Relaxed surfaces of In7GaCGe7O28 (P1)

Miller indices refer to the conventional cell with roughly a = 6.6 Å, b = 10.0 Å, c = 9.7 Å, alpha = 61.1°, beta = 101.9°, gamma = 95.7°. A slab's termination, or an adsorbate's site, needn't be the most stable one. Unless it was free, the lattice is the bulk crystal's, which may come from another functional.

A (-212) slab (4 C, 4 Ga, 28 Ge, 28 In and 112 O atoms), relaxed in r2SCAN with the first 79 atoms held:
176
Lattice="10.3829 0 0 0.1925 17.4189 0 0 0 26.6245" pbc="T T F"
O 2.91 5.927 11.018
O 2.961 11.732 11
O 8.144 16.086 10.995
O 7.998 1.522 11.091
O 2.734 3.074 11.124
O 7.853 10.058 11.09
O 2.927 14.636 11.118
O 0.326 4.658 11.343
O 5.495 0.028 11.422
O 7.902 7.792 11.541
O 0.445 13.101 11.506
Ga 4.376 15.873 11.548
O 5.92 8.871 11.589
Ge 7.229 0.085 11.709
Ge 2.053 4.584 11.726
In 4.458 7.221 11.74
Ge 2.191 13.139 11.701
Ge 1.241 0.138 11.796
In 9.513 2.832 11.83
C 7.317 8.956 11.833
In 4.497 10.503 11.808
In 9.594 14.815 11.809
O 3.167 17.338 11.823
In 4.184 1.697 11.883
In 9.33 6.313 11.869
O 3.104 8.869 11.932
In 9.341 11.418 11.921
O 8.161 13.231 11.948
Ge 6.429 4.351 12.079
O 8.168 4.51 12.08
Ge 1.356 8.832 12.052
Ge 6.424 13.381 12.108
O 0.691 16.155 12.508
O 0.672 1.585 12.609
O 5.741 5.861 12.609
O 0.566 10.276 12.646
O 5.54 14.855 12.647
O 0.66 7.315 12.662
O 5.744 11.887 12.696
O 5.67 2.908 12.75
O 7.465 9.412 13.179
O 1.966 4.661 13.446
O 2.315 12.929 13.408
O 7.452 17.38 13.426
O 9.446 3.068 14.004
O 4.245 7.422 13.999
O 9.588 14.682 14.022
O 3.955 1.394 14.094
O 9.412 5.972 14.122
O 4.292 10.277 14.096
O 9.411 11.829 14.128
O 7.004 13.413 14.347
O 1.789 8.784 14.427
O 6.93 4.437 14.51
O 4.196 16.547 14.545
O 2.022 0.207 14.594
Ga 0.477 7.209 14.552
Ge 8.675 4.475 14.705
Ge 3.524 8.84 14.713
Ge 8.73 13.339 14.731
In 0.753 15.976 14.744
C 3.419 0.293 14.838
In 0.599 1.839 14.812
In 5.696 6.151 14.813
O 9.652 8.674 14.827
Ge 7.918 8.893 14.8
In 5.807 11.587 14.834
O 9.589 0.205 14.936
In 5.443 2.754 14.925
In 0.478 10.452 14.888
In 5.624 15.068 14.873
O 4.263 4.567 14.952
Ge 7.84 0.168 15.056
Ge 2.526 4.717 15.113
Ge 2.723 13.106 15.084
O 4.462 13.265 15.084
O 7.176 7.491 15.512
O 7.349 10.34 15.613
O 2.036 14.616 15.614
O 3.991 9.554 7.482
O 6.803 3.106 7.99
O 1.427 7.342 8.042
O 6.953 11.853 8.122
O 6.851 14.673 8.059
O 9.202 0.123 8.216
O 2.021 1.135 8.208
O 4.337 13.135 8.219
O 4.234 4.552 8.313
O 6.862 5.959 8.285
O 1.283 10.34 8.327
O 9.271 8.669 8.415
O 6.752 8.697 8.537
O 6.603 0.145 8.646
In 3.151 11.215 8.65
O 1.486 4.547 8.735
Ge 6.042 4.481 8.71
Ge 0.696 8.767 8.729
Ge 5.01 8.985 8.743
Ge 6.108 13.241 8.703
In 8.31 15.915 8.724
O 1.877 16.394 8.655
In 8.121 1.739 8.753
In 2.945 6.267 8.837
Ga 7.984 7.283 8.833
O 1.671 13.072 8.759
C 1.571 0.198 8.95
In 3.082 14.636 8.949
In 2.924 2.958 8.955
In 7.979 10.359 8.986
Ge 5.15 0.126 9.471
Ge 10.291 4.666 9.471
O 4.459 7.496 9.541
Ge 10.505 13.006 9.527
O 9.542 3.119 9.596
O 9.77 14.562 9.564
O 4.525 16.029 9.629
O 4.362 1.631 9.68
O 9.33 6.116 9.657
O 4.847 10.446 9.736
O 9.554 11.599 9.74
O 0.947 0.576 10.067
O 5.857 4.191 10.424
O 5.836 13.472 10.43
O 0.652 8.555 10.464
O 7.126 1.648 15.603
O 1.659 6.193 15.631
O 1.792 3.253 15.686
O 7.313 16.13 15.711
O 1.953 11.673 15.771
O 3.64 0.77 16.134
O 9.17 4.347 16.336
O 3.875 8.658 16.38
O 9.021 13.161 16.389
O 0.232 15.978 16.752
O 5.445 11.77 16.878
O 5.538 3.172 17.025
O 5.596 6.041 16.973
O 0.391 1.465 17.094
O 0.218 10.063 17.114
O 5.76 14.669 17.083
O 3.113 4.67 17.442
O 0.29 7.842 17.415
C 9.997 8.927 17.463
O 8.305 0.12 17.724
In 7.097 7.357 17.738
O 8.751 8.945 17.739
Ga 7.144 15.964 17.653
In 7.038 1.868 17.822
In 1.839 2.849 17.824
Ge 4.96 13.245 17.841
O 3.173 13.327 17.809
Ge 10.284 17.372 17.811
Ge 3.927 0.231 17.852
Ge 4.896 4.639 17.859
In 1.764 6.319 17.886
In 1.81 11.66 17.938
O 5.742 0.114 18.028
In 1.749 15.1 17.998
Ge 9.122 4.537 18.099
Ge 3.953 8.888 18.125
Ge 9.086 13.335 18.147
O 3.54 16.085 18.18
In 6.724 10.998 18.349
O 0.544 4.597 18.38
O 5.784 8.988 18.386
O 0.506 13.287 18.402
O 8.433 6.056 18.534
O 8.301 14.833 18.544
O 3.298 1.662 18.624
O 8.42 3.081 18.709
O 3.164 10.335 18.653
O 3.213 7.448 18.76
O 8.542 11.811 18.77
O 0.774 16.716 19.144
O 5.69 12.628 19.28
O 5.295 4.642 19.491

A (110) slab (2 C, 2 Ga, 14 Ge, 14 In and 56 O atoms), relaxed in r2SCAN with the first 34 atoms held:
88
Lattice="9.6916 0 0 -3.3067 10.7334 0 0 0 24.0295" pbc="T T F"
O 6.266 3.424 9.918
Ge 2.404 4.375 10.621
Ge 3.389 9.97 10.552
Ge -1.601 9.83 10.713
Ge 7.15 4.656 10.778
Ga 5.867 7.666 10.877
In -0.118 2.107 10.961
In 4.993 2.152 11.113
In 1.042 7.557 11.121
O 4.735 9.153 11.312
O 0.705 0.265 11.548
O -1.078 3.98 11.463
O 1.522 5.588 11.504
O 6.108 5.908 11.548
O -0.155 9.283 11.54
O 5.731 0.224 11.636
O 3.767 3.872 11.59
O 1.289 3.118 12.45
O 6.959 8.516 12.393
O 6.216 3.417 12.494
O 3.59 1.343 12.584
O 8.256 1.373 12.627
O -0.528 6.732 12.552
O 2.266 8.426 12.743
In 0.118 4.801 13.037
In 5.629 10.116 13.015
In 4.792 5 13.114
O 3.861 6.862 13.068
In 0.999 10.151 13.134
Ge 2.538 2.424 13.473
Ge -1.55 7.798 13.479
Ge 7.334 2.551 13.559
C 3.21 7.872 13.649
O 4.081 8.914 14.107
O 2.267 1.806 7.147
O 3.183 7.15 7.163
O -1.854 7.361 7.23
O 0.855 10.189 7.323
O 5.08 4.792 7.404
O 7.33 1.542 7.466
O -0.232 4.784 7.465
O 5.206 10.37 7.813
In 0.772 3.028 7.871
In 1.723 8.414 7.879
In 5.857 2.957 7.97
In 6.426 8.663 8.005
Ge 3.244 0.717 8.131
Ge 4.13 6.056 8.178
Ge -0.919 6.223 8.231
C 8.068 0.817 8.381
O 9.137 1.646 8.88
O 4.394 1.771 9.021
O 0.368 7.215 8.995
O 5.135 7.267 9.083
O 2.97 5.276 9.229
O -1.189 10.687 9.234
O 7.703 5.731 9.512
O 7.266 0.586 9.558
O 1.437 3.129 9.858
O -2.469 8.534 9.919
O 2.381 8.741 9.851
O -0.607 9.036 14.241
O 3.416 3.713 14.276
O 8.366 3.735 14.279
O 1.832 1.364 14.639
O 6.444 1.568 14.635
O 7.357 6.772 14.62
O 2.535 7.558 14.875
O 0.668 5.214 15.099
O 6.002 10.486 15.123
O 5.388 5.049 15.23
O 1.195 10.582 15.261
Ge 1.783 6.331 15.927
Ge 0.817 0.814 15.952
Ga 4.045 3.976 16.03
Ge 6.458 6.249 16.032
Ge 5.582 1.014 16.051
In 4.547 9.246 16.116
In -0.716 4.023 16.247
In -0.073 9.204 16.255
O 0.049 2.188 16.725
O 4.734 2.405 16.72
O 2.887 5.23 16.745
O 5.585 7.577 16.742
O 0.814 7.451 16.88
O 7.564 5.294 17.004
O -1.536 10.468 16.951
O 3.345 10.703 16.974

A (-111) slab (2 C, 2 Ga, 14 Ge, 14 In and 56 O atoms), relaxed in r2SCAN with the first 35 atoms held:
88
Lattice="9.9704 0 0 3.8589 9.6391 0 0 0 25.2303" pbc="T T F"
Ge 11.98 8.227 10.449
O 4.297 1.644 10.705
O 9.916 2.622 10.653
Ge 10.742 4.163 10.756
O 2.557 4.401 10.787
O 6.985 4.128 10.871
In 7.877 2.168 11.216
In 8.84 7 11.406
O 6.813 6.279 11.729
O 9.86 5.249 11.797
C 6.441 4.922 11.932
O 5.114 4.824 12.033
O 1.315 0.538 12.144
O 12.264 7.98 12.132
O 7.96 8.853 12.053
Ge 4.755 0.835 12.179
O 6.496 0.988 12.272
In 5.951 8.198 12.407
In 3.383 3.979 12.824
O 11.229 3.344 12.863
O 7.191 4.462 13.057
O 8.877 1.691 13.17
Ge 10.638 1.72 13.25
O 3.865 1.94 13.249
O 2.295 5.666 13.608
O 9.407 6.994 13.643
Ge 12.772 7.336 13.659
O 4.542 7.38 13.671
In 10.217 5.038 13.917
In 7.358 0.738 14.336
O 5.267 0.163 14.441
O 6.889 8.052 14.478
Ge 8.617 8.138 14.694
Ge 7.056 4.029 14.759
O 11.989 8.467 14.762
O 9.777 6.893 7.287
O 2.885 5.433 7.382
O 7.947 4.582 7.519
In 11.874 7.121 7.466
O 11.236 9.132 7.618
O 7.007 8.37 7.792
O 9.911 0.804 7.946
O 4.952 1.057 7.969
In 9.067 8.721 8.162
Ge 9.067 5.614 8.28
Ge 8.28 0.814 8.387
O 4.459 3.612 8.791
In 6.446 4.058 8.793
O 2.228 2.013 8.893
O 5.376 5.946 8.902
Ge 3.918 1.947 9.021
Ge 6.345 7.383 9.03
O 7.349 2.127 9.074
Ga 3.485 5.217 9.116
O 10.414 4.995 9.18
O 8.057 6.649 9.429
O 12.822 7.13 9.418
In 0.967 0.783 9.85
O 10.227 8.151 10.138
O 8.664 0.237 10.177
O 5.621 8.439 10.245
O 6.238 2.475 14.931
O 0.843 1.644 14.969
O 3.534 3.719 15.024
Ga 4.325 1.926 15.092
O 8.788 4.015 15.144
O 6.128 5.114 15.689
O 3.553 6.593 16.025
In 5.66 7.227 15.97
O 11.181 5.129 16.166
O 3.293 0.978 16.262
Ge 3.069 4.907 16.267
O 9.071 7.461 16.263
Ge 1.578 1.055 16.457
O 8.037 1.052 16.614
O 4.705 9.079 16.661
In 12.685 8.493 16.795
In 9.529 3.485 17.1
Ge 10.184 6.466 17.199
C 7.069 1.714 17.29
O 5.991 1.269 17.586
O 0.922 2.131 17.646
O 7.421 3.002 17.573
O 3.823 4.255 17.688
In 5.856 4.68 17.786
O 6.057 6.651 17.922
O 11.36 7.488 17.935
O 9.288 5.278 18.064

A (10-1) slab (2 C, 2 Ga, 14 Ge, 14 In and 56 O atoms), relaxed in r2SCAN with the first 36 atoms held:
88
Lattice="9.9641 0 0 -4.0619 9.5554 0 0 0 25.3475" pbc="T T F"
O 6.18 4.805 10.546
Ge 0.115 7.365 10.712
O 0.933 5.823 10.764
O -1.639 7.444 10.873
In 3.019 5.447 11.156
In 6.003 0.727 11.331
O 3.845 7.351 11.331
O 5.932 8.291 11.646
O 8.055 0.012 11.73
O 0.998 8.488 11.707
C 4.54 8.281 11.988
O 2.288 1.857 12.104
O 6.848 2.559 12.052
O -0.401 3.867 12.11
O 4.321 4.139 12.233
Ge 6.096 4.138 12.153
In 8.852 1.896 12.471
In -2.518 7.317 12.877
O -0.347 6.624 13.037
Ge 0.31 5.007 13.233
O 2.075 4.957 13.173
O 6.864 5.322 13.188
O 4.589 8.141 13.408
O 5.414 0.708 13.532
O -1.411 9.07 13.497
Ge 2.053 1.148 13.697
O 0.311 1.147 13.764
In 0.569 8.354 13.884
Ga 3.587 4.026 13.984
O 5.508 3.417 14.382
O 7.885 1.708 14.558
Ge 6.149 1.805 14.671
O 2.826 2.438 14.69
O 4.306 5.644 14.724
O -0.339 4.596 14.777
Ge 3.826 7.325 14.77
O 5.148 0.374 7.035
O -2.355 9.1 7.274
In 1.268 1.492 7.492
O 3.253 2.798 7.539
O 9.141 1.619 7.554
O 2.978 7.731 7.617
O 6.254 3.775 7.858
O 0.906 3.883 8.015
In 5.19 2.118 8.052
Ge 1.748 8.802 8.143
Ge 2.569 4.143 8.42
O 6.12 6.586 8.476
Ga 4.389 7.211 8.643
Ge 6.804 5.004 8.93
Ge 8.579 0.916 9.02
O -1.468 5.275 8.988
O 3.521 5.508 9.014
O 0.454 8.1 9.104
O 5.143 8.841 9.142
O 6.76 0.601 9.184
In -2.661 8.337 9.161
O 1.717 0.935 9.564
In -0.162 4.037 9.919
O 4.505 1.7 10.127
O 2.359 3.569 10.156
O 9.004 2.093 10.261
Ge 2.806 1.864 10.502
O -2.619 7.091 15.063
O 2.076 7.397 15.095
In 6.436 5.156 15.38
O 1.495 0.391 15.926
In 9.278 0.915 15.94
O 4.696 8.254 15.918
O 5.682 1.189 16.236
O -0.294 8.469 16.158
Ge -2.128 8.264 16.29
Ge -0.585 4.283 16.48
O 7.678 4.078 16.583
O 0.284 2.757 16.716
In 2.28 2.31 16.806
O 2.948 4.435 17.062
In 1.48 6.866 17.144
Ge 4.661 0.201 17.248
O 5.139 4.994 17.267
C 3.922 5.213 17.378
O 0.069 5.528 17.484
O 3.534 6.424 17.839
O -2.81 7.664 17.76
O 8.987 0.463 17.946
O 3.496 1.225 17.992
In 5.114 8.043 17.951
O 1.545 8.635 18.144
